Relaxed structures from a DFT study of interstitial Fe in GaN (P63mc)

They can include metastable forms, forms that only their symmetry keeps from distorting, and reference structures, such as a clean host or a free molecule. Many lattices were held, and may come from another functional. Learned potentials proposed many of the starting structures, and made any amorphous part.

A supercell with the defect (1 Fe, 78 Ga and 78 N atoms, charge +2, net moment 4 μB), relaxed in HSE06:
157
Lattice="11.1438 -2.7574 5.1846 -1.592 -8.2721 10.3692 6.3679 -5.5148 -10.3692" pbc="T T T"
N 7.956 -6.437 -8.414
Ga 6.369 -7.356 -7.778
N 6.371 -7.356 -5.825
N 9.552 -7.351 -5.819
N 12.739 -7.366 -5.809
N 4.791 -4.609 -5.821
Ga 6.371 -9.191 -5.188
Ga 4.787 -6.451 -5.183
Ga 7.958 -6.435 -5.19
Ga 11.143 -6.445 -5.216
N 12.736 -9.301 -3.277
N 6.372 -9.191 -3.236
N 9.556 -9.191 -3.231
N 15.912 -9.189 -3.228
N 4.778 -6.431 -3.234
N 7.964 -6.43 -3.232
N 11.157 -6.437 -3.216
N 3.178 -3.679 -3.2
N 6.344 -3.671 -3.234
Ga 12.736 -7.539 -2.722
Ga 11.116 -10.152 -2.594
Ga 14.353 -10.155 -2.593
Ga 4.781 -10.108 -2.604
Ga 7.957 -10.11 -2.593
Ga 6.365 -7.358 -2.598
Ga 9.536 -7.364 -2.589
Ga 15.925 -7.359 -2.585
Ga 4.778 -4.605 -2.571
Ga 7.91 -4.6 -2.593
Fe 12.64 -5.463 -1.529
N 4.789 -10.114 -0.653
N 3.184 -7.337 -0.653
N 12.736 -7.349 -0.659
N 6.365 -12.866 -0.621
N 7.958 -10.12 -0.641
N 11.143 -10.114 -0.642
N 14.328 -10.108 -0.643
N 6.362 -7.354 -0.646
N 9.522 -7.374 -0.637
N 4.78 -4.591 -0.63
N 7.964 -4.598 -0.643
N 11.157 -4.602 -0.644
N 3.186 -1.837 -0.625
Ga 3.219 -9.17 -0.055
Ga 7.96 -11.953 0.007
Ga 11.142 -11.958 0.006
Ga 14.325 -11.951 0.001
Ga 4.773 -11.945 -0.001
Ga 6.374 -9.191 -0.009
Ga 9.54 -9.219 0.003
Ga 12.735 -9.221 0.001
Ga 4.777 -6.429 -0.005
Ga 7.935 -6.436 0.003
Ga 3.185 -3.675 0.008
Ga 6.367 -3.67 0.006
Ga 1.591 -0.921 0.006
Ga 11.042 -6.521 0.105
Ga 14.406 -6.484 0.079
N 6.387 -9.183 1.943
N 12.734 -9.185 1.944
N 3.275 -9.138 1.906
N 4.789 -6.42 1.946
N 9.561 -3.677 1.944
N 9.554 -14.706 1.968
N 4.762 -11.942 1.952
N 7.958 -11.949 1.963
N 11.144 -11.95 1.964
N 14.328 -11.945 1.955
N 9.561 -9.191 1.952
N 1.594 -6.437 1.957
N 7.965 -6.436 1.951
N 11.135 -6.44 1.996
N 3.183 -3.674 1.956
N 6.376 -3.674 1.958
Ga 6.358 -12.874 2.576
Ga 9.55 -12.867 2.592
Ga 12.741 -12.867 2.587
Ga 4.824 -10.11 2.587
Ga 7.968 -10.104 2.58
Ga 11.146 -10.111 2.592
Ga 14.33 -10.105 2.582
Ga 9.531 -7.368 2.621
Ga 12.734 -7.365 2.618
Ga 3.206 -7.311 2.59
Ga 6.37 -7.348 2.589
Ga 1.593 -4.589 2.592
Ga 4.777 -4.588 2.581
Ga 7.966 -4.601 2.584
Ga 11.135 -4.591 2.615
Ga 3.181 -1.838 2.59
Ga 6.372 -1.839 2.59
N 6.352 -12.873 4.528
N 1.587 -10.117 4.527
N 4.772 -10.111 4.539
N 7.955 -10.091 4.532
N 11.147 -10.109 4.55
N 3.177 -7.356 4.54
N 6.364 -7.349 4.541
N 1.596 -4.588 4.544
N 4.765 -4.605 4.534
N 7.974 -4.609 4.534
N 14.324 -15.627 4.553
N 9.545 -12.861 4.571
N 12.748 -12.865 4.558
N 9.552 -7.36 4.56
N 12.736 -7.353 4.557
N 11.143 -4.597 4.555
Ga 7.918 -11.923 5.114
Ga 6.37 -3.719 5.131
Ga 12.738 -14.708 5.167
Ga 4.783 -11.946 5.185
Ga 11.155 -11.941 5.154
Ga 3.206 -9.179 5.189
Ga 6.364 -9.179 5.181
Ga 9.552 -9.195 5.187
Ga 12.739 -9.189 5.188
Ga 1.607 -6.408 5.192
Ga 4.775 -6.438 5.181
Ga 7.959 -6.443 5.185
Ga 11.142 -6.436 5.193
Ga 3.186 -3.675 5.18
Ga 9.551 -3.68 5.187
N 7.856 -11.891 7.082
N 3.171 -9.198 7.132
N 6.348 -9.181 7.134
N 9.553 -9.207 7.142
N 4.761 -6.454 7.134
N 7.962 -6.459 7.137
N 1.59 -6.435 7.142
N 11.141 -6.436 7.142
N 12.705 -14.691 7.164
N 11.154 -11.962 7.154
Ga 9.397 -12.778 7.538
Ga 12.896 -12.78 7.65
Ga 1.599 -10.11 7.805
Ga 4.767 -10.108 7.781
Ga 7.935 -10.067 7.777
Ga 11.148 -10.095 7.786
Ga 3.174 -7.362 7.784
Ga 6.358 -7.352 7.779
Ga 9.557 -7.361 7.777
Ga -0.001 -7.326 7.809
N 4.775 -10.108 9.733
N 7.962 -10.111 9.726
N 11.145 -10.075 9.737
N 3.182 -7.357 9.737
N 6.367 -7.353 9.734
N 9.55 -7.347 9.73
Ga 7.936 -11.933 10.371
Ga 3.185 -9.191 10.381
Ga 6.362 -9.188 10.373
Ga 9.539 -9.17 10.377
Ga 11.168 -11.819 10.477
N 6.371 -9.191 12.329
N 9.551 -9.193 12.326
N 11.145 -11.939 12.368
Ga 7.961 -10.109 12.964
